Relaxed crystal structures

In4Al3N7 (P3), relaxed in r2SCAN+rVV10:
{"group": "P3", "cell": {"a": 8.844, "c": 5.377}, "sites": [["In", "1b", "1/3", "2/3", 0], ["In", "1c", "2/3", "1/3", 0.4952], ["In", "3d", 0.4728, 0.3937, -0.0029], ["In", "3d", 0.2372, 0.1899, 0.4985], ["Al", "3d", 0.046, 0.2315, 0.0001], ["Al", "3d", 0.5268, 0.6334, 0.5006], ["N", "1c", "2/3", "1/3", 0.8936], ["N", "1b", "1/3", "2/3", 0.4089], ["N", "3d", 0.0515, 0.2571, 0.3511], ["N", "3d", 0.4811, 0.4116, 0.3979], ["N", "3d", 0.2184, 0.1751, 0.9023], ["N", "3d", 0.5528, 0.6516, 0.8519]]}

CdInAlGeN4 (Pc), relaxed in r2SCAN+rVV10:
{"group": "Pn", "cell": {"a": 6.752, "b": 5.645, "c": 5.385, "beta": 90.18}, "sites": [["In", "2a", 0.6235, 0.8351, 0.994], ["Al", "2a", 0.1256, 0.8234, 0.9967], ["Cd", "2a", 0.8761, 0.3357, 0.9936], ["Ge", "2a", 0.3744, 0.3203, 0.9968], ["N", "2a", 0.0923, 0.814, 0.3437], ["N", "2a", 0.657, 0.8579, 0.3941], ["N", "2a", 0.8524, 0.3594, 0.4142], ["N", "2a", 0.3969, 0.292, 0.3402]]}

CdZnSnGeN4 (Pc), relaxed in r2SCAN+rVV10:
{"group": "Pn", "cell": {"a": 6.797, "b": 5.71, "c": 5.44, "beta": 89.95}, "sites": [["Zn", "2a", 0.6235, 0.8267, 0.994], ["Sn", "2a", 0.1265, 0.8324, 0.9938], ["Cd", "2a", 0.8742, 0.339, 0.9918], ["Ge", "2a", 0.3749, 0.3208, 0.9946], ["N", "2a", 0.0943, 0.8339, 0.3721], ["N", "2a", 0.6555, 0.8303, 0.3673], ["N", "2a", 0.8754, 0.3627, 0.4076], ["N", "2a", 0.3736, 0.294, 0.3356]]}

ZnIn3Al3SnN8 (P1), relaxed in r2SCAN+rVV10:
{"group": "P1", "cell": {"a": 6.675, "b": 5.719, "c": 5.373, "alpha": 90.07, "beta": 90.06, "gamma": 90.12}, "sites": [["Zn", "1a", 0.876, 0.333, 0.998], ["In", "1a", 0.6493, 0.8256, 0.9948], ["In", "1a", 0.1025, 0.1481, 0.493], ["In", "1a", 0.3786, 0.6643, 0.4921], ["Al", "1a", 0.1189, 0.8102, -0.0034], ["Al", "1a", 0.6343, 0.1627, 0.4961], ["Al", "1a", 0.8765, 0.6516, 0.496], ["Sn", "1a", 0.3741, 0.3103, -0.0051], ["N", "1a", 0.391, 0.2984, 0.3809], ["N", "1a", 0.3616, 0.6604, 0.898], ["N", "1a", 0.8477, 0.3435, 0.378], ["N", "1a", 0.9046, 0.6572, 0.8453], ["N", "1a", 0.1031, 0.7966, 0.3476], ["N", "1a", 0.6527, 0.8426, 0.3996], ["N", "1a", 0.6284, 0.1722, 0.8466], ["N", "1a", 0.1217, 0.1276, 0.8965]]}

ZnInAlSnN4 (P21), relaxed in r2SCAN+rVV10:
{"group": "P2_1", "cell": {"a": 5.757, "b": 5.363, "c": 6.726, "beta": 90.38}, "sites": [["Zn", "2a", 0.1705, 0, 0.2611], ["In", "2a", 0.3263, 0.5028, 0.0009], ["Al", "2a", 0.3404, 0.5014, 0.5007], ["Sn", "2a", 0.1644, 0.9999, 0.7303], ["N", "2a", 0.172, 0.6135, 0.7231], ["N", "2a", 0.1744, 0.6179, 0.2766], ["N", "2a", 0.3113, 0.1005, 0.9984], ["N", "2a", 0.3587, 0.1462, 0.4994]]}

LiInAlSbN4 (Pc), relaxed in r2SCAN+rVV10:
{"group": "Pn", "cell": {"a": 6.719, "b": 5.71, "c": 5.357, "beta": 90.32}, "sites": [["In", "2a", 0.625, 0.8408, 0.998], ["Al", "2a", 0.1268, 0.8258, 0.0021], ["Li", "2a", 0.8763, 0.3329, -0.0037], ["Sb", "2a", 0.3749, 0.3334, 0.0008], ["N", "2a", 0.115, 0.8101, 0.3523], ["N", "2a", 0.6381, 0.8561, 0.4022], ["N", "2a", 0.854, 0.3368, 0.39], ["N", "2a", 0.3967, 0.3143, 0.371]]}

Zn2AlSbN4 (Pc), relaxed in r2SCAN+rVV10:
{"group": "Pn", "cell": {"a": 6.527, "b": 5.602, "c": 5.29, "beta": 90.09}, "sites": [["Zn", "2a", 0.625, 0.8386, 0.998], ["Al", "2a", 0.1244, 0.8317, -0.0013], ["Zn", "2a", 0.8753, 0.328, -0.0009], ["Sb", "2a", 0.3738, 0.3324, -0.0003], ["N", "2a", 0.1194, 0.8235, 0.3542], ["N", "2a", 0.6298, 0.8511, 0.3845], ["N", "2a", 0.8606, 0.3302, 0.3854], ["N", "2a", 0.3879, 0.3214, 0.3764]]}

Zn2In2Al3SbN8 (P1), relaxed in r2SCAN+rVV10:
{"group": "P1", "cell": {"a": 6.648, "b": 5.646, "c": 5.284, "alpha": 89.97, "beta": 89.97, "gamma": 89.7}, "sites": [["Zn", "1a", 0.885, 0.33, 0], ["Zn", "1a", 0.3576, 0.6617, 0.4869], ["In", "1a", 0.6331, 0.7978, 0.9968], ["In", "1a", 0.6377, 0.1513, 0.485], ["Al", "1a", 0.1142, 0.8131, -0.0014], ["Al", "1a", 0.1153, 0.1384, 0.4854], ["Al", "1a", 0.8882, 0.6475, 0.4941], ["Sb", "1a", 0.3556, 0.3123, -0.0047], ["N", "1a", 0.6179, 0.1715, 0.8963], ["N", "1a", 0.3493, 0.302, 0.3728], ["N", "1a", 0.3474, 0.6468, 0.8814], ["N", "1a", 0.1293, 0.1243, 0.8512], ["N", "1a", 0.6357, 0.7813, 0.4021], ["N", "1a", 0.903, 0.3313, 0.3821], ["N", "1a", 0.9017, 0.6565, 0.8498], ["N", "1a", 0.1044, 0.8296, 0.3547]]}

Zn4In3Al3Sb2N12 (P1), relaxed in r2SCAN+rVV10:
{"group": "P1", "cell": {"a": 6.666, "b": 9.914, "c": 5.339, "alpha": 89.99, "beta": 89.94, "gamma": 120.21}, "sites": [["Zn", "1a", 0.5, 0, 0], ["Zn", "1a", -0.0036, 0.6572, 0.0016], ["Zn", "1a", 0.1448, 0.2168, 0.5042], ["Zn", "1a", 0.6454, 0.8757, 0.5009], ["In", "1a", -0.0235, -0.0103, -0.0021], ["In", "1a", 0.4805, 0.3061, 0.0043], ["In", "1a", 0.6546, 0.5381, 0.4981], ["Al", "1a", -0.0232, 0.3177, 0.0027], ["Al", "1a", 0.6663, 0.2137, 0.5034], ["Al", "1a", 0.1381, 0.53, 0.4957], ["Sb", "1a", 0.4655, 0.6487, 0.001], ["Sb", "1a", 0.1726, 0.8846, 0.5053], ["N", "1a", -0.018, 0.9779, 0.4007], ["N", "1a", 0.1654, 0.8781, 0.8772], ["N", "1a", 0.6243, 0.8633, 0.878], ["N", "1a", 0.5002, 0.0016, 0.3838], ["N", "1a", 0.6568, 0.5547, 0.9035], ["N", "1a", 0.0173, 0.6597, 0.3872], ["N", "1a", 0.451, 0.6424, 0.3771], ["N", "1a", 0.1424, 0.5292, 0.8592], ["N", "1a", 0.4845, 0.301, 0.4057], ["N", "1a", 0.1365, 0.2227, 0.8832], ["N", "1a", 0.6842, 0.2162, 0.8554], ["N", "1a", 0.9705, 0.3286, 0.3602]]}

Zn3In3Al4SnSbN12 (P1), relaxed in r2SCAN:
{"group": "P1", "cell": {"a": 6.655, "b": 9.87, "c": 5.344, "alpha": 89.88, "beta": 90.07, "gamma": 120}, "sites": [["Zn", "1a", 0, 0.6667, 0], ["Zn", "1a", 0.6613, 0.5546, 0.4893], ["Zn", "1a", 0.6578, 0.8863, 0.4879], ["In", "1a", -0.0077, 0.0028, -0.0076], ["In", "1a", 0.4958, 0.3339, -0.0045], ["In", "1a", 0.6742, 0.224, 0.4911], ["Al", "1a", 0.4977, 0.0005, -0.0033], ["Al", "1a", -0.0015, 0.3319, -0.0069], ["Al", "1a", 0.164, 0.2289, 0.4944], ["Al", "1a", 0.1589, 0.5492, 0.4844], ["Sn", "1a", 0.1621, 0.8817, 0.4926], ["Sb", "1a", 0.48, 0.6619, -0.0048], ["N", "1a", 0.6712, 0.574, 0.8715], ["N", "1a", 0.4718, 0.6589, 0.3688], ["N", "1a", 0.6326, 0.883, 0.874], ["N", "1a", 0.1546, 0.5411, 0.8498], ["N", "1a", 0.0012, 0.0107, 0.3979], ["N", "1a", 0.4915, 0.9922, 0.3454], ["N", "1a", 0.1902, 0.8962, 0.8792], ["N", "1a", -0.0011, 0.6521, 0.3797], ["N", "1a", 0.4727, 0.3278, 0.3951], ["N", "1a", 0.1481, 0.234, 0.8477], ["N", "1a", 0.6826, 0.2137, 0.8985], ["N", "1a", 0.0265, 0.3429, 0.3504]]}

MgZn2In3Al4SnSbN12 (P1), relaxed in r2SCAN:
{"group": "P1", "cell": {"a": 6.671, "b": 9.88, "c": 5.347, "alpha": 89.86, "beta": 90.12, "gamma": 119.9}, "sites": [["Zn", "1a", 0, 0.6667, 0], ["Zn", "1a", 0.6622, 0.5548, 0.4894], ["Mg", "1a", 0.6586, 0.8859, 0.4884], ["In", "1a", 0.9947, 0.0032, 0.993], ["In", "1a", 0.4965, 0.3338, 0.9955], ["In", "1a", 0.6742, 0.2246, 0.4908], ["Al", "1a", 0.4978, 0.0004, 0.9984], ["Al", "1a", 0.9985, 0.3313, 0.993], ["Al", "1a", 0.1662, 0.2293, 0.4939], ["Al", "1a", 0.158, 0.548, 0.4839], ["Sn", "1a", 0.1642, 0.8827, 0.4922], ["Sb", "1a", 0.4785, 0.6604, 0.9963], ["N", "1a", 0.6713, 0.5739, 0.8721], ["N", "1a", 0.4691, 0.6567, 0.3684], ["N", "1a", 0.633, 0.8822, 0.8792], ["N", "1a", 0.1542, 0.5405, 0.85], ["N", "1a", 0.0052, 0.0121, 0.3979], ["N", "1a", 0.4913, 0.9934, 0.3461], ["N", "1a", 0.1912, 0.896, 0.8792], ["N", "1a", 0.9996, 0.6527, 0.3802], ["N", "1a", 0.4742, 0.3292, 0.3952], ["N", "1a", 0.1492, 0.2341, 0.8477], ["N", "1a", 0.6832, 0.2134, 0.8986], ["N", "1a", 0.0256, 0.342, 0.3505]]}

Mg3In4Al3SnSbN12 (P1), relaxed in r2SCAN:
{"group": "P1", "cell": {"a": 6.759, "b": 10.066, "c": 5.422, "alpha": 89.87, "beta": 90.12, "gamma": 120.05}, "sites": [["Mg", "1a", 0, 0.6667, 0], ["Mg", "1a", 0.6598, 0.5499, 0.4959], ["Mg", "1a", 0.6657, 0.8882, 0.4925], ["In", "1a", -0.0022, 0.0004, -0.0017], ["In", "1a", 0.4948, 0.3268, 0.0014], ["In", "1a", 0.6684, 0.2147, 0.4955], ["In", "1a", 0.1563, 0.5432, 0.493], ["Al", "1a", 0.4996, -0.0031, 0.0017], ["Al", "1a", -0.0019, 0.3201, 0.0003], ["Al", "1a", 0.1675, 0.2194, 0.4979], ["Sn", "1a", 0.1686, 0.8859, 0.4966], ["Sb", "1a", 0.4887, 0.6595, 0.0048], ["N", "1a", 0.664, 0.5651, 0.8793], ["N", "1a", 0.5027, 0.6662, 0.3681], ["N", "1a", 0.6351, 0.8788, 0.8828], ["N", "1a", 0.1553, 0.535, 0.8999], ["N", "1a", 0.0092, 0.0092, 0.399], ["N", "1a", 0.4913, 0.9882, 0.3472], ["N", "1a", 0.1962, 0.8971, 0.8804], ["N", "1a", 0.9909, 0.6642, 0.3805], ["N", "1a", 0.4748, 0.322, 0.3987], ["N", "1a", 0.1506, 0.2278, 0.8491], ["N", "1a", 0.6841, 0.2087, 0.9006], ["N", "1a", 0.0123, 0.3139, 0.3496]]}

MgZn2In4Al3SnSbN12 (P1), relaxed in r2SCAN:
{"group": "P1", "cell": {"a": 6.714, "b": 10.031, "c": 5.427, "alpha": 89.92, "beta": 90.08, "gamma": 120.11}, "sites": [["Zn", "1a", 0, 0.6667, 0], ["Zn", "1a", 0.6595, 0.5477, 0.4917], ["Mg", "1a", 0.666, 0.8866, 0.4895], ["In", "1a", 0.9988, 0.0003, 0.9952], ["In", "1a", 0.4998, 0.3289, -0.0024], ["In", "1a", 0.6672, 0.213, 0.4925], ["In", "1a", 0.1551, 0.5423, 0.4894], ["Al", "1a", 0.4978, 0.9941, -0.0016], ["Al", "1a", 0.9973, 0.3196, -0.0034], ["Al", "1a", 0.1686, 0.2203, 0.4947], ["Sn", "1a", 0.164, 0.8823, 0.4929], ["Sb", "1a", 0.4908, 0.6588, 0], ["N", "1a", 0.6705, 0.5658, 0.8692], ["N", "1a", 0.5045, 0.6643, 0.3636], ["N", "1a", 0.6358, 0.878, 0.8783], ["N", "1a", 0.1543, 0.5351, 0.8945], ["N", "1a", 0.0105, 0.0096, 0.3949], ["N", "1a", 0.4888, 0.9854, 0.3432], ["N", "1a", 0.1926, 0.893, 0.8758], ["N", "1a", 0.9853, 0.6605, 0.3707], ["N", "1a", 0.4776, 0.3236, 0.3942], ["N", "1a", 0.1528, 0.2286, 0.8452], ["N", "1a", 0.6821, 0.2063, 0.8965], ["N", "1a", 0.0118, 0.3133, 0.345]]}

Zn3In3GaAl3SnSbN12 (P1), relaxed in r2SCAN+rVV10:
{"group": "P1", "cell": {"a": 6.605, "b": 9.944, "c": 5.352, "alpha": 89.82, "beta": 90.12, "gamma": 120.11}, "sites": [["Zn", "1a", 0, 0.6667, 0], ["Zn", "1a", 0.6575, 0.5435, 0.4928], ["Zn", "1a", 0.6634, 0.8883, 0.4898], ["In", "1a", 0.9956, -0.0012, 0.9956], ["In", "1a", 0.5039, 0.3258, 0.9974], ["Ga", "1a", 0.6643, 0.2101, 0.4919], ["In", "1a", 0.1445, 0.5365, 0.4914], ["Al", "1a", 0.5025, 0.998, 0.9949], ["Al", "1a", 0.9901, 0.3164, 0.9949], ["Al", "1a", 0.1647, 0.2176, 0.4969], ["Sn", "1a", 0.1695, 0.885, 0.4946], ["Sb", "1a", 0.4891, 0.658, 0.0009], ["N", "1a", 0.6689, 0.5634, 0.871], ["N", "1a", 0.502, 0.6645, 0.3704], ["N", "1a", 0.6332, 0.8772, 0.8757], ["N", "1a", 0.1489, 0.5325, 0.8987], ["N", "1a", 0.0052, 0.0072, 0.398], ["N", "1a", 0.5044, 1.0021, 0.348], ["N", "1a", 0.1927, 0.8925, 0.8805], ["N", "1a", 0.9867, 0.663, 0.3721], ["N", "1a", 0.4859, 0.3133, 0.4013], ["N", "1a", 0.1539, 0.2289, 0.8493], ["N", "1a", 0.6809, 0.2049, 0.8644], ["N", "1a", 0.9865, 0.3036, 0.3512]]}

MgZn2In4Al3SnSbN12 (P1), relaxed in r2SCAN+rVV10:
{"group": "P1", "cell": {"a": 6.695, "b": 10.007, "c": 5.411, "alpha": 89.89, "beta": 90.09, "gamma": 120.04}, "sites": [["Zn", "1a", 0, 0.6667, 0], ["Mg", "1a", 0.6599, 0.5488, 0.4914], ["Zn", "1a", 0.6658, 0.8873, 0.4882], ["In", "1a", 0.9957, -0.0012, 0.9936], ["In", "1a", 0.4965, 0.3269, 0.9977], ["In", "1a", 0.6676, 0.2118, 0.4921], ["In", "1a", 0.1563, 0.5428, 0.4892], ["Al", "1a", 0.4985, 0.9942, 0.996], ["Al", "1a", 0.9966, 0.3194, 0.996], ["Al", "1a", 0.1655, 0.2179, 0.494], ["Sn", "1a", 0.165, 0.8819, 0.4925], ["Sb", "1a", 0.4902, 0.6604, -0.0007], ["N", "1a", 0.6683, 0.5653, 0.8734], ["N", "1a", 0.5055, 0.6678, 0.3638], ["N", "1a", 0.6355, 0.8785, 0.8723], ["N", "1a", 0.1535, 0.535, 0.8945], ["N", "1a", 0.0056, 0.0068, 0.3945], ["N", "1a", 0.4909, 0.9847, 0.3421], ["N", "1a", 0.1925, 0.893, 0.8758], ["N", "1a", 0.9889, 0.6614, 0.3699], ["N", "1a", 0.4741, 0.3203, 0.3942], ["N", "1a", 0.1505, 0.2273, 0.8445], ["N", "1a", 0.6815, 0.2062, 0.896], ["N", "1a", 0.0121, 0.3134, 0.3445]]}
